Relaxed structures: amorphous SiO2/HfO2 with an oxide layer of 50% Ac and 50% Al

Each slab has the added oxide between SiO2 below and HfO2 above. Learned potentials melted, quenched and relaxed it. DFT then relaxed only its middle, for up to 12 steps.

A slab (Ac4Al4Hf24O108Si24), relaxed in r2SCAN:
164
Lattice="10.5 0 0 0 10.5 0 0 0 29" pbc="T T F"
O 2.121 7.28 5.139
O 0.8 4.905 5.155
O 3.674 9.359 5.444
O 4.831 1.484 5.548
O 0.813 2.128 5.5
O 10.127 7.461 5.51
O 3.021 3.514 5.616
Si 0.868 6.426 5.723
O 6.137 9.443 5.779
Si 1.425 3.586 5.903
O 0.05 10.174 5.913
Si 4.831 10.38 6.022
Si 3.241 7.932 6.111
Si 4.372 2.923 6.304
O 5.405 4.219 6.289
O 4.287 6.705 6.295
O 6.742 6.724 6.532
Si 9.913 8.779 6.463
Si 0.687 0.964 6.65
O 8.355 8.876 6.693
Si 6.857 8.357 6.775
Si 5.452 5.758 6.902
O 1.055 6.288 7.341
O 2.126 0.716 7.393
O 1.073 3.748 7.479
O 2.691 8.242 7.628
O 4.603 10.493 7.615
O 4.023 2.496 7.847
O 10.264 1.556 7.874
O 0.096 8.623 7.926
Si 3.498 0.993 8.245
Si 1.317 7.613 8.231
O 6.269 8.581 8.261
O 5.309 5.519 8.509
Si 0.381 2.865 8.633
O 9.533 3.517 9.38
O 6.774 3.631 9.553
Si 5.379 4.468 9.737
O 3.453 0.613 9.784
O 1.526 2.758 9.754
O 1.374 7.236 9.791
Si 6.834 8.826 9.793
O 3.999 3.73 10.106
O 8.139 9.732 10.229
Si 8.222 3.7 10.331
O 7.224 7.373 10.374
O 5.469 9.363 10.442
Si 2.556 3.41 10.841
Si 4.031 9.971 10.775
O 5.632 5.432 11.033
O 2.944 8.806 11.008
O 0.225 9.187 11.023
O 8.302 5.162 11.117
Si 1.444 8.125 11.178
Si 7.051 6.18 11.418
O 8.114 2.665 11.541
Si 9.249 9.706 11.497
O 2.071 4.699 11.682
O 2.665 2.21 11.941
O 9.541 0.697 12.124
O 4.307 0.191 12.165
O 1.494 7.288 12.554
O 8.695 8.771 12.668
Si 8.557 1.793 12.834
O 6.725 6.55 12.944
Ac 3.931 6.025 12.997
O 4.353 3.777 13.182
Si 3.237 2.687 13.376
O 7.349 0.977 13.52
Ac 0.344 4.986 13.614
Si 3.7 10.348 13.6
O 2.15 9.966 13.814
O 9.15 2.85 13.971
O 3.743 1.374 14.277
O 4.734 9.33 14.331
O 1.983 3.027 14.397
Ac 7.775 7.946 14.544
O 9.821 6.898 14.774
O 2.411 6.061 14.958
Al 6.868 1.178 15.147
Ac 1.288 8.259 15.175
O 5.691 2.428 15.384
O 4.836 5.063 15.441
Al 8.84 3.209 15.809
Hf 2.292 1.683 15.925
Si 5.838 3.9 15.915
O 7.392 4.426 15.865
O 6.502 10.107 15.93
O 10.304 4.246 15.973
Al 4.729 9.448 16.116
O 3.728 7.978 16.221
O 8.147 1.609 16.285
O 0.683 0.693 16.352
Hf 3.641 6.148 16.727
O 3.671 0.299 16.805
O 2.29 3.103 17.315
O 1.674 6.268 17.509
O 5.603 3.839 17.594
O 5.75 6.516 17.552
O 8.917 9.088 17.572
Hf 10.487 5.231 17.743
O 8.828 6.384 17.653
O 1.442 8.989 17.728
O 8.827 3.765 17.846
O 5.368 9.197 17.858
Hf 7.243 10.336 17.864
Hf 7.21 5.217 18.115
Hf 0.004 10.377 18.071
Al 4.2 0.044 18.558
O 5.819 1.036 18.659
O 8.661 0.861 18.834
O 3.632 6.778 18.951
O 0.498 1.54 19.145
Hf 1.829 7.733 19.198
Hf 5.399 7.709 19.25
O 3.528 1.49 19.343
Hf 2.07 2.838 19.263
Hf 5.252 2.815 19.329
Hf 8.901 7.787 19.291
Hf 9.187 2.628 19.385
O 0.096 6.69 19.451
O 0.285 4.048 19.586
O 7.19 6.573 19.645
O 7.134 3.759 19.747
O 7.193 9.164 19.666
O 3.687 9.266 19.747
O 3.679 4.029 19.789
O 0.037 9.233 19.816
O 1.915 2.796 21.407
O 5.412 2.797 21.409
O 8.914 2.792 21.411
O 1.914 8.044 21.423
O 5.412 8.045 21.423
O 8.913 8.041 21.421
O 1.914 0.07 21.61
O 5.417 0.07 21.612
O 8.915 0.065 21.615
O 1.913 5.322 21.608
O 5.419 5.322 21.613
O 8.916 5.32 21.608
Hf 0.164 4.207 21.893
Hf 3.665 4.21 21.893
Hf 7.167 4.208 21.896
Hf 0.166 9.455 21.906
Hf 3.664 9.457 21.906
Hf 7.163 9.455 21.908
Hf 1.916 1.546 22.992
Hf 5.415 1.546 22.993
Hf 8.915 1.541 22.995
Hf 1.915 6.789 23.002
Hf 5.417 6.791 23.004
Hf 8.916 6.788 23.002
O 0.165 0.398 23.425
O 3.665 0.399 23.423
O 7.165 0.396 23.428
O 0.168 2.836 23.363
O 3.661 2.838 23.364
O 7.161 2.834 23.366
O 0.164 5.642 23.424
O 3.665 5.643 23.422
O 7.17 5.641 23.426
O 0.165 8.083 23.378
O 3.663 8.083 23.378
O 7.16 8.082 23.38

A slab (Ac4Al4Hf24O108Si24), relaxed in r2SCAN:
164
Lattice="10.5 0 0 0 10.5 0 0 0 29" pbc="T T F"
O 8.537 1.519 5.189
O 7.627 9.33 5.225
O 7.318 6.586 5.29
O 9.685 7.836 5.421
O 0.241 3.421 5.531
O 8.149 4.062 5.463
O 1.026 5.926 5.695
Si 9.214 2.897 5.848
O 5.529 4.662 5.835
Si 7.677 0.293 5.919
Si 8.112 7.9 5.855
Si 7.079 5.138 6.025
O 2.837 4.144 6.083
Si 1.261 4.443 6.332
Si 0.442 7.311 6.273
O 6.146 0.677 6.353
O 1.574 8.473 6.539
Si 4.309 4.074 6.761
O 4.557 2.524 7.073
O 8.451 0.153 7.337
O 9.367 2.627 7.445
O 7.882 7.853 7.476
O 7.405 5.312 7.617
Si 5.653 1.527 7.672
O 10.353 6.924 7.724
O 3.285 7.091 7.837
Si 2.449 8.462 7.923
O 0.984 4.418 7.952
Si 8.473 1.536 8.206
O 4.376 4.827 8.196
O 7.002 2.208 8.275
O 3.362 9.729 8.271
Si 7.291 6.694 8.465
O 5.745 7.101 8.613
Si 4.351 6.326 8.771
O 5.065 0.853 8.992
Si 0.108 7.476 9.224
O 1.471 8.366 9.23
Si 3.653 0.256 9.48
Si 0.51 4.519 9.513
O 2.432 1.335 9.633
O 8.989 0.885 9.655
O 9.505 8.614 9.673
O 9.706 3.688 9.873
O 8.043 6.469 9.862
O 0.36 6.1 10.039
O 1.8 3.899 10.333
O 3.859 6.494 10.281
Si 9.136 9.947 10.482
Si 2.151 2.431 10.851
O 3.981 10.073 10.925
O 7.717 9.917 11.32
Si 7.951 6.236 11.476
O 10.272 10.105 11.622
O 0.821 1.923 11.744
Ac 8.532 2.777 11.67
O 6.34 5.987 11.735
O 3.414 2.267 11.815
Ac 3.82 7.746 12.135
O 8.74 5.049 12.153
O 8.391 7.609 12.221
O 6.258 3.374 12.345
Al 3.727 0.661 12.354
Si 0.744 0.493 12.566
Si 7.486 8.901 12.597
Si 5.912 4.83 12.804
O 2.189 10.35 12.794
O 6.014 8.406 13
O 4.394 5.357 13.188
O 4.827 0.407 13.605
O 0.022 0.817 13.983
O 8.128 9.498 13.974
O 2.302 3.941 14.073
O 8.57 3.187 14.221
O 6.713 5.211 14.247
O 2.394 6.598 14.259
Si 3.244 5.179 14.351
Si 8.133 4.649 14.847
Si 4.998 0.459 15.198
O 0.358 8.648 15.237
O 8.99 5.929 15.278
Hf 9.481 10 15.34
O 6.457 1.173 15.501
Ac 6.702 7.644 15.479
Al 7.776 2.259 15.625
Ac 1.189 2.673 15.559
O 4.843 9.358 15.731
O 3.986 5.167 15.79
Hf 1.04 6.889 15.789
O 3.857 1.408 15.902
O 9.131 1.367 16.281
O 7.836 3.93 16.366
O 0.595 5.022 16.401
O 8.372 8.96 16.634
O 2.392 7.268 17.24
O 2.639 3.298 17.558
Hf 9.284 5.17 17.594
O 5.053 6.975 17.65
O 5.207 3.322 17.75
O 7.693 6.517 17.669
O 10.277 7.144 17.678
O 2.605 10.384 17.651
O 10.314 3.068 17.801
Hf 4.034 4.99 17.759
Hf 3.874 8.765 17.854
O 10.225 10.291 17.875
O 5.189 10.419 17.889
Hf 3.903 1.604 17.958
Al 9.463 1.481 18.127
Al 9.306 8.659 18.177
O 7.76 1.493 18.733
O 8.116 4.408 19.059
Hf 1.311 6.928 19.148
Hf 6.595 3.29 19.23
Hf 1.3 3.415 19.17
O 2.575 5.249 19.159
Hf 6.484 6.946 19.15
O 7.788 8.735 19.178
Hf 1.322 10.351 19.234
Hf 6.58 10.373 19.258
O 2.457 1.649 19.443
O 2.533 8.585 19.438
O 0.065 5.185 19.531
O 5.412 5.14 19.567
O 5.251 8.61 19.631
O 10.44 1.544 19.711
O 5.284 1.606 19.715
O 10.469 8.587 19.697
O 1.168 3.355 21.33
O 6.416 3.36 21.309
O 1.167 6.86 21.333
O 6.414 6.864 21.312
O 1.168 10.362 21.331
O 6.413 10.371 21.308
O 3.887 3.362 21.513
O 9.141 3.357 21.517
O 3.884 6.864 21.509
O 9.141 6.861 21.52
O 3.884 10.363 21.511
O 9.14 10.36 21.515
Hf 5.004 1.613 21.792
Hf 10.259 1.609 21.812
Hf 5.002 5.113 21.793
Hf 10.256 5.109 21.815
Hf 5.001 8.615 21.791
Hf 10.257 8.611 21.814
Hf 2.423 3.359 22.912
Hf 7.664 3.358 22.898
Hf 2.423 6.861 22.912
Hf 7.664 6.861 22.899
Hf 2.423 10.361 22.913
Hf 7.664 10.362 22.897
O 1.128 1.613 23.289
O 3.572 1.61 23.329
O 6.372 1.617 23.269
O 8.814 1.608 23.331
O 1.126 5.11 23.289
O 3.57 5.113 23.327
O 6.371 5.115 23.266
O 8.81 5.108 23.33
O 1.127 8.612 23.289
O 3.571 8.611 23.328
O 6.371 8.62 23.262
O 8.811 8.612 23.332

A slab (Ac4Al4Hf24O108Si24), relaxed in r2SCAN:
164
Lattice="10.5 0 0 0 10.5 0 0 0 29" pbc="T T F"
O 0.289 7.352 5.218
O 8.168 8.371 5.217
O 5.524 9.154 5.348
O 7.539 0.433 5.377
O 8.546 5.795 5.426
O 2.95 8.216 5.423
O 7.878 3.098 5.752
Si 9.219 7.242 5.751
Si 7.068 9.426 5.818
O 3.415 0.221 6.079
O 9.895 1.526 6.145
O 10.325 4.081 6.123
Si 1.636 7.568 6.145
Si 4.06 9.236 6.078
Si 8.732 4.411 6.245
Si 8.265 1.59 6.254
O 1.94 2.366 6.272
Si 0.412 2.685 6.688
O 2.099 6.208 6.918
Si 2.875 1.327 7.123
O 1.203 8.597 7.335
O 9.375 7.399 7.369
O 7.112 9.356 7.45
O 4.313 8.902 7.629
O 7.849 1.303 7.832
O 4.19 2.051 7.769
O 8.316 4.594 7.789
Si 10.303 8.498 8.132
O 9.588 9.929 8.082
O 1.874 0.763 8.313
O 0.317 2.795 8.317
O 5.764 4.244 8.318
O 3.12 4.274 8.343
Si 2.657 5.803 8.392
Si 8.041 10.284 8.418
Si 4.426 3.384 8.671
O 3.954 6.67 8.848
Si 7.243 4.492 8.988
Si 4.117 8.264 9.103
Si 1.03 1.778 9.339
O 1.528 5.975 9.538
O 10.336 7.902 9.639
O 7.269 5.952 9.739
O 5.391 8.75 9.942
O 2.832 8.642 10.045
O 7.689 10.11 9.959
O 7.577 3.359 10.051
O 4.661 2.826 10.188
O 10.284 1.441 10.37
O 2.157 2.275 10.39
Si 0.448 6.675 10.499
Si 6.601 9.281 10.863
O 9.976 5.577 11.111
O 0.898 9.916 11.132
Si 3.404 2.853 11.218
Si 6.915 6.345 11.263
O 5.349 5.957 11.444
O 3.116 4.431 11.452
O 7.231 7.929 11.497
Si 2.052 8.848 11.452
Si 0.145 0.67 11.762
O 1.071 7.505 11.848
Ac 7.498 2.206 11.953
O 6.211 10.381 11.952
Si 4.08 5.437 12.266
O 7.734 5.534 12.398
O 9.293 0.378 12.612
O 3.921 2.194 12.598
Si 9.328 5.1 12.562
O 2.846 9.267 12.734
O 1.129 1.458 12.767
O 9.28 3.524 12.779
O 3.198 6.583 12.908
O 4.554 4.656 13.653
O 10.096 5.964 13.698
Al 0.576 7.386 13.83
Ac 4.716 10.055 13.814
Al 9.379 10.39 14.348
Si 1.391 1.575 14.354
O 5.172 7.62 14.425
O 10.263 8.842 14.45
Hf 3.881 2.899 14.564
O 1.708 3.13 14.744
O 2.849 0.974 14.789
Hf 3.675 6.319 14.874
O 7.867 0.411 15.043
O 5.51 1.924 15.077
O 1.827 7.173 15.119
O 0.196 0.851 15.171
Al 6.975 1.558 16.004
O 3.687 4.38 15.995
Al 5.691 7.932 16.074
O 4.733 9.453 16.257
O 7.782 3.025 16.5
O 7.307 8.338 16.535
O 4.577 6.724 16.702
Ac 1.144 9.329 16.756
Ac 1.063 4.189 16.936
O 6.442 0.721 17.641
O 2.712 0.652 17.718
O 9.485 5.268 17.834
O 2.504 5.849 17.84
O 9.528 10.397 17.849
Hf 4.395 4.915 17.876
O 6.418 5.736 17.886
Hf 7.754 4.211 18.033
Hf 7.722 9.484 18.032
Hf 4.362 9.983 18.093
O 0.564 2.481 18.592
O 3.092 3.43 18.571
O 5.774 3.406 18.575
O 0.562 7.778 18.623
O 3.044 8.642 18.58
O 5.831 8.778 18.885
O 8.21 7.951 19.242
Hf 2.421 1.761 19.322
O 8.204 2.712 19.332
Hf 9.715 1.237 19.377
Hf 9.697 6.545 19.388
Hf 2.366 6.968 19.393
Hf 6.354 1.753 19.472
Hf 6.367 6.933 19.481
O 4.457 0.792 19.787
O 4.415 6.013 19.752
O 7.832 0.263 19.92
O 0.933 0.373 20.004
O 7.875 5.516 19.982
O 0.893 5.603 20.016
O 2.663 1.593 21.58
O 6.159 1.589 21.578
O 9.662 1.587 21.578
O 2.655 6.841 21.574
O 6.162 6.838 21.576
O 9.664 6.838 21.576
O 2.66 4.314 21.769
O 6.162 4.313 21.77
O 9.662 4.309 21.765
O 2.662 9.566 21.771
O 6.161 9.562 21.768
O 9.662 9.562 21.767
Hf 0.912 0.182 22.061
Hf 4.412 0.183 22.062
Hf 7.912 0.18 22.061
Hf 0.91 5.432 22.058
Hf 4.411 5.43 22.058
Hf 7.913 5.429 22.058
Hf 2.661 2.847 23.163
Hf 6.161 2.845 23.161
Hf 9.662 2.845 23.16
Hf 2.66 8.095 23.159
Hf 6.161 8.095 23.158
Hf 9.662 8.094 23.159
O 0.912 1.555 23.534
O 4.412 1.555 23.535
O 7.911 1.554 23.53
O 0.911 6.803 23.532
O 4.407 6.805 23.525
O 7.913 6.804 23.528
O 0.909 3.996 23.587
O 4.411 3.997 23.587
O 7.913 3.996 23.588
O 0.91 9.246 23.588
O 4.412 9.245 23.588
O 7.91 9.245 23.587

A slab (Ac4Al4Hf24O108Si24), relaxed in r2SCAN:
164
Lattice="10.5 0 0 0 10.5 0 0 0 29" pbc="T T F"
O 8.62 4.161 5.097
O 5.714 4.137 5.289
O 0.747 5.16 5.255
O 2.702 7.331 5.382
O 5.277 7.773 5.569
O 3.892 2.138 5.717
O 7.341 6.293 5.706
Si 7.195 4.681 5.767
Si 10.064 4.243 5.916
O 3.81 9.864 5.894
O 3.202 4.806 6.005
Si 2.022 5.938 5.972
Si 4.367 3.67 6.139
Si 3.845 8.242 6.136
O 0.061 2.708 6.266
Si 6.628 7.547 6.422
O 7.486 8.92 6.355
O 9.301 0.423 6.535
Si 3.911 0.792 6.675
Si 8.727 9.537 7.186
O 7.202 4.192 7.305
O 9.757 8.275 7.268
Si 9.943 1.676 7.39
O 9.688 4.899 7.368
O 1.394 6.51 7.354
O 2.667 0.768 7.685
O 5.21 1.019 7.671
O 4.679 3.568 7.729
O 3.847 7.892 7.74
O 6.277 7.185 7.989
Si 0.535 7.675 8.075
Si 8.517 4.153 8.225
O 8.979 2.593 8.341
O 1.433 8.998 8.319
O 0.371 0.977 8.521
O 8.257 10.079 8.636
Si 1.675 0.043 8.722
Si 5.148 2.332 8.657
Si 4.896 7.31 8.847
O 4.543 5.91 9.592
O 0.187 7.161 9.575
O 8.168 4.585 9.719
O 4.921 8.451 9.994
O 5.36 2.391 10.148
O 2.081 0.228 10.281
Si 8.535 10.192 10.251
O 10.135 9.888 10.623
O 2.428 8.063 10.749
Si 1.247 6.954 10.802
O 8.156 1.085 10.88
O 1.765 5.469 10.851
O 7.759 8.991 11.085
Si 4.933 5.733 11.163
Si 0.835 0.233 11.346
Si 7.749 4.559 11.292
O 6.557 5.683 11.292
Si 3.932 8.373 11.3
O 0.437 1.701 11.79
O 4.345 4.363 11.883
O 4.383 6.968 12.047
O 6.845 3.38 12.142
O 9.095 4.44 12.145
O 0.491 7.257 12.276
O 4.069 9.607 12.264
Ac 0.992 4.019 12.497
Si 7.712 8.889 12.698
O 1.168 9.843 12.745
Si 5.469 3.807 12.907
Ac 8.606 1.681 13.082
O 7.176 7.483 13.232
Si 0.28 8.559 13.179
O 9.262 9.041 13.273
O 7 10.125 13.488
O 5.065 2.643 13.995
O 5.726 5.015 14.021
O 0.018 2.629 14.29
Ac 4.636 10.428 14.301
O 0.763 5.439 14.661
O 0.738 8.245 14.85
Hf 6.195 7.059 14.864
O 4.721 8.199 15.032
O 7.712 3.113 15.232
Hf 5.981 3.675 15.614
Si 0.801 6.674 15.664
O 9.584 10.339 15.812
O 2.21 0.389 15.918
Al 0.73 9.849 15.927
Ac 9.905 3.705 16.079
O 6.603 0.45 16.181
O 7.364 8.113 16.16
Al 7.961 9.763 16.189
O 6.295 5.555 16.375
O 2.178 6.766 16.526
O 10.06 6.481 16.705
O 5.285 2.807 17.377
O 1.117 9.569 17.715
Hf 2.462 0.744 17.861
O 4.45 0.049 18.028
Hf 6.35 1.128 18.024
O 0.974 4.602 18.038
O 8.306 4.837 18.027
O 0.616 1.684 18.112
O 8.235 2.094 18.065
O 8.184 10.152 18.055
O 4.477 5.393 18.246
Hf 6.672 6.154 18.215
Hf 2.527 6.075 18.328
Al 9.813 5.992 18.464
Al 9.539 0.989 18.719
O 8.471 7.159 18.937
O 2.93 2.47 18.971
O 6.034 7.939 19.014
O 0.7 6.971 19.109
O 3.064 7.821 19.246
Hf 4.581 3.692 19.351
Hf 1.145 8.799 19.541
Hf 7.871 8.901 19.546
Hf 4.518 9.183 19.504
Hf 1.02 3.332 19.557
Hf 8.088 3.508 19.573
O 6.225 2.49 19.698
O 6.404 5.019 19.921
O 9.833 9.999 19.91
O 2.652 10.26 19.92
O 9.729 2.28 20.032
O 2.71 4.781 20.036
O 9.82 4.872 20.012
O 6.296 10.277 19.976
O 1.032 3.757 21.639
O 4.531 3.763 21.636
O 8.039 3.757 21.638
O 1.036 9.007 21.646
O 4.535 9.011 21.644
O 8.044 9.006 21.647
O 1.031 1.035 21.841
O 4.533 1.037 21.836
O 8.036 1.033 21.84
O 1.034 6.285 21.839
O 4.535 6.289 21.831
O 8.036 6.286 21.836
Hf 2.785 5.175 22.12
Hf 6.284 5.176 22.119
Hf 9.785 5.172 22.124
Hf 2.782 10.423 22.129
Hf 6.283 10.424 22.128
Hf 9.785 10.421 22.132
Hf 1.032 2.512 23.226
Hf 4.532 2.513 23.22
Hf 8.034 2.51 23.224
Hf 1.035 7.758 23.231
Hf 4.537 7.759 23.226
Hf 8.038 7.757 23.23
O 6.281 1.366 23.649
O 2.782 3.807 23.595
O 6.281 3.806 23.59
O 9.783 3.806 23.6
O 2.788 6.612 23.648
O 6.285 6.613 23.647
O 2.784 9.055 23.602
O 6.286 9.055 23.6
O 9.788 9.053 23.609
O 2.783 1.367 23.651
O 9.782 1.364 23.654
O 9.784 6.611 23.652

A slab (Ac4Al4Hf24O108Si24), relaxed in r2SCAN:
164
Lattice="10.5 0 0 0 10.5 0 0 0 29" pbc="T T F"
O 6.755 5.609 5.264
O 3.919 6.022 5.254
O 9.316 6.219 5.272
O 10.026 8.776 5.271
O 8.464 3.611 5.439
O 1.366 6.71 5.437
O 8.96 0.891 5.653
Si 8.218 5.173 5.838
Si 10.4 7.28 5.839
Si 5.292 5.45 5.938
O 2.693 2.35 5.951
O 5.055 3.831 6.005
O 0.951 0.298 6.119
Si 9.948 10.167 6.121
Si 2.692 6.386 6.289
Si 8.991 2.382 6.358
O 4.995 1.237 6.646
Si 4.161 2.634 6.623
O 0.071 2.704 6.63
Si 1.38 1.749 6.717
O 3.12 7.67 7.183
O 5.401 6.365 7.305
O 5.299 9.043 7.257
O 2.547 5.173 7.382
O 8.339 5.241 7.457
O 10.437 7.407 7.469
O 9.418 9.768 7.619
O 8.08 2.36 7.712
Si 5.199 0.071 7.772
Si 4.609 7.704 7.84
O 3.86 3.095 8.145
O 1.715 1.569 8.28
O 6.625 0.3 8.479
Si 9.597 8.398 8.469
Si 3.162 4.442 8.71
O 8.208 7.57 8.738
O 3.906 0.121 8.75
Si 8.342 5.941 8.898
Si 7.366 1.669 9.017
Si 2.678 0.94 9.39
O 9.821 5.49 9.499
O 4.836 7.645 9.456
O 6.366 2.874 9.628
O 1.761 4.232 9.573
O 4.057 5.322 9.628
O 7.364 5.24 9.892
O 10.272 8.637 9.898
O 8.302 1.124 10.232
O 1.699 10.431 10.169
Si 0.687 5.19 10.327
O 3.235 1.97 10.522
Si 4.578 6.501 10.627
O 1.357 6.668 10.583
Si 6.462 4.179 10.655
Si 0.286 7.753 11.174
O 5.582 5.388 11.387
Si 8.602 0.298 11.644
Si 1.186 10.41 11.686
O 0.368 4.595 11.809
O 10.227 0.546 11.918
O 4.022 7.284 11.873
O 8.079 9.328 11.872
O 6.919 3.437 12.017
Si 3.491 1.754 12.107
O 9.704 7.058 12.078
O 1.144 8.831 12.105
O 5.099 1.34 12.237
O 2.475 0.497 12.553
Si 6.476 2.053 12.73
O 7.819 1.19 12.811
O 3.146 3.021 12.986
Ac 7.642 7.261 13.276
Si 0.21 4.977 13.384
Ac 3.11 8.332 13.775
O 9.234 5.319 14.004
O 0.526 3.523 14.129
O 1.334 5.972 14.095
O 6.205 2.536 14.261
Hf 2.438 3.177 14.892
O 6.378 5.58 14.863
Al 5.663 4.047 14.974
O 5.508 8.122 15.016
O 3.756 1.571 15.26
O 4.02 4.426 15.284
O 1.866 9.622 15.298
Ac 8.861 3.396 15.482
O 8.062 7.822 15.721
O 3.136 6.91 15.816
Al 1.631 6.052 15.869
O 7.22 0.402 16.029
Hf 5.56 1.45 16.128
O 1.493 1.919 16.171
Hf 4.968 6.44 16.166
O 6.419 3.395 16.497
Hf 2.646 0.232 16.572
O 1.567 4.437 16.576
Hf 6.587 9.076 16.579
Al 9.301 7.037 16.68
O 4.71 10.206 16.722
O 0.591 7.121 16.755
O 9.069 5.373 17.265
O 9.703 2.324 17.386
O 5.288 7.82 17.639
O 4.873 5.107 17.857
O 9.383 8.331 17.874
O 5.176 1.99 18.041
Hf 1.057 2.956 17.96
O 2.449 9.254 18.152
Al 5.885 3.679 18.272
O 2.148 1.267 18.461
Hf 0.802 8.157 18.633
O 7.171 9.594 18.596
O 7.484 3.633 19.007
Ac 8.459 1.311 19.071
O 2.473 6.932 19.11
O 2.536 3.607 19.236
Hf 4.089 8.511 19.159
Hf 8.859 5.047 19.292
Hf 3.766 1.774 19.477
Hf 3.621 5.303 19.462
O 7.603 6.583 19.458
Hf 8.366 8.34 19.577
O 10.252 3.469 19.708
O 10.149 9.872 19.755
O 4.963 3.489 19.93
O 10.233 6.866 19.864
O 4.604 10.372 19.857
O 4.883 6.845 20.002
O 3.723 1.58 21.526
O 8.973 1.585 21.524
O 3.726 5.081 21.527
O 8.976 5.087 21.526
O 3.728 8.586 21.529
O 8.98 8.579 21.527
O 0.998 1.58 21.72
O 6.247 1.582 21.723
O 1.001 5.081 21.722
O 6.251 5.082 21.721
O 1.006 8.58 21.721
O 6.253 8.579 21.722
Hf 5.133 3.332 22.01
Hf 10.383 3.331 22.007
Hf 5.137 6.831 22.011
Hf 10.386 6.832 22.011
Hf 5.134 10.33 22.011
Hf 10.386 10.329 22.007
Hf 2.469 1.579 23.109
Hf 7.718 1.581 23.108
Hf 2.469 5.078 23.11
Hf 7.721 5.081 23.11
Hf 2.472 8.58 23.112
Hf 7.722 8.58 23.111
O 1.32 3.328 23.537
O 3.76 3.33 23.479
O 6.57 3.333 23.538
O 9.011 3.333 23.476
O 1.322 6.831 23.54
O 3.763 6.828 23.48
O 6.573 6.83 23.54
O 9.014 6.831 23.482
O 1.321 10.329 23.536
O 3.763 10.332 23.484
O 6.572 10.329 23.537
O 9.012 10.333 23.475

A slab (Ac4Al4Hf24O108Si24), relaxed in r2SCAN:
164
Lattice="10.5 0 0 0 10.5 0 0 0 29" pbc="T T F"
O 10.09 9.16 5.1
O 9.346 1.275 5.184
O 10.116 6.56 5.169
O 9.196 4.045 5.315
O 2.081 8.043 5.409
Si 0.441 7.893 5.681
O 7.469 5.895 5.85
Si 9.2 10.285 5.876
Si 9.087 5.543 5.961
O 4.703 9.292 6
O 7.614 9.796 5.972
Si 9.341 2.633 6.105
O 5.853 1.203 6.166
O 4.55 5.86 6.156
Si 3.198 8.731 6.481
Si 6.062 10.117 6.511
O 5.995 3.833 6.627
Si 6.083 5.442 6.623
O 0.166 2.857 7.007
Si 6.465 2.39 7.109
O 8.076 2.392 7.084
O 2.293 9.936 7.076
O 0.282 7.858 7.323
O 10.027 10.475 7.281
O 1.754 5.787 7.424
Si 3.392 6.002 7.357
O 9.614 5.577 7.537
O 3.493 7.612 7.634
Si 1.002 10.329 7.975
O 6.267 6.156 8.066
Si 0.398 6.431 8.133
O 6.15 9.936 8.128
O 3.85 4.76 8.327
Si 0.568 2.601 8.549
O 1.461 1.271 8.556
O 6.029 2.026 8.627
O 1.447 3.876 9.072
O 8.278 7.345 9.193
Si 6.299 0.557 9.331
O 0.895 9.433 9.348
Si 6.904 6.467 9.488
O 9.876 2.433 9.589
Si 2.848 4.499 9.555
O 0.199 6.693 9.801
O 7.773 0.259 9.937
O 2.668 6.097 9.959
O 7.377 5.025 10.087
Si 9.226 7.474 10.466
O 5.351 0.465 10.624
O 6.137 7.309 10.611
O 3.023 10.087 10.552
O 3.209 3.758 10.927
Si 1.527 9.579 10.859
Si 1.537 6.553 10.971
O 9.406 8.963 10.975
Al 9.837 2.423 11.316
Si 8.399 10.246 11.344
O 1.589 8.023 11.497
Si 8.035 4.985 11.569
Si 4.211 10.344 11.598
O 8.88 6.448 11.661
O 8.98 3.792 11.887
O 0.946 2.744 12.038
O 1.319 5.365 12.012
O 0.935 10.422 12.036
O 9.086 0.999 12.07
Si 2.086 3.869 12.139
Al 6.131 8.201 12.108
O 4.605 8.953 12.282
O 7.343 9.509 12.343
O 6.824 5.033 12.635
O 3.834 0.864 12.835
O 2.852 3.807 13.505
O 6.388 7.371 13.65
Si 6.626 5.813 14.017
Ac 1.129 1.09 14.074
Si 4.548 1.18 14.31
O 5.3 2.598 14.256
Al 4.11 3.827 14.719
O 5.298 5.281 14.853
O 5.23 10.367 14.928
O 7.766 5.474 15.116
Ac 7.582 9.672 15.067
O 3.299 1.6 15.34
O 10.456 2.908 15.544
O 2.173 9.719 15.57
O 9.935 0.117 15.735
Ac 3.858 7.581 15.712
O 1.417 7.229 15.832
O 3.11 4.408 16.015
Ac 10.394 5.385 16.195
O 7.424 1.352 16.346
O 9.192 7.921 16.308
O 6.463 7.811 16.433
Hf 9.34 1.873 16.747
Hf 0.51 8.8 16.699
Hf 6.593 4.989 16.768
Hf 3.154 0.349 16.998
O 5.483 3.351 17.234
O 8.383 3.777 17.256
O 3.957 9.061 17.531
Al 6.315 1.861 17.645
O 4.837 5.745 17.651
Hf 3.29 3.993 17.904
Hf 7.723 7.905 17.875
O 1.384 10.288 17.894
O 5.052 0.706 18.036
O 1.561 5.051 17.996
O 8.29 9.823 18.023
O 7.917 5.917 18.113
O 2.579 2.098 18.222
O 0.432 7.595 18.405
O 10.032 1.839 18.667
O 7.418 2.228 19.048
O 6.039 7.877 19.182
Hf 8.313 4.215 19.33
Hf 4.815 9.595 19.328
Hf 1.303 0.908 19.523
Hf 1.466 6.357 19.515
Hf 8.406 0.534 19.601
Hf 4.88 6.275 19.62
O 3.228 7.418 19.601
O 3.302 4.827 19.889
O 6.545 4.867 20.022
O 10.074 4.903 19.985
O 3.054 10.328 20.022
O 6.62 10.218 20.101
O 10.215 10.25 20.116
O 1.372 0.966 21.689
O 4.883 0.961 21.693
O 8.383 0.966 21.691
O 1.367 6.214 21.686
O 4.882 6.211 21.688
O 8.371 6.216 21.689
O 1.372 3.69 21.88
O 4.875 3.685 21.877
O 8.373 3.689 21.882
O 1.377 8.94 21.875
O 4.88 8.938 21.881
O 8.378 8.939 21.886
Hf 3.124 4.804 22.167
Hf 6.624 4.808 22.172
Hf 10.121 4.808 22.17
Hf 3.128 10.056 22.172
Hf 6.631 10.056 22.175
Hf 10.128 10.06 22.173
Hf 1.373 2.224 23.271
Hf 4.876 2.223 23.272
Hf 8.375 2.223 23.272
Hf 1.374 7.474 23.266
Hf 4.877 7.47 23.269
Hf 8.377 7.471 23.273
O 3.125 0.932 23.64
O 6.632 0.933 23.644
O 10.128 0.932 23.646
O 3.124 6.181 23.631
O 6.626 6.181 23.645
O 10.122 6.182 23.642
O 3.124 3.373 23.697
O 6.621 3.374 23.701
O 10.123 3.375 23.699
O 3.125 8.621 23.697
O 6.625 8.623 23.703
O 10.131 8.624 23.699
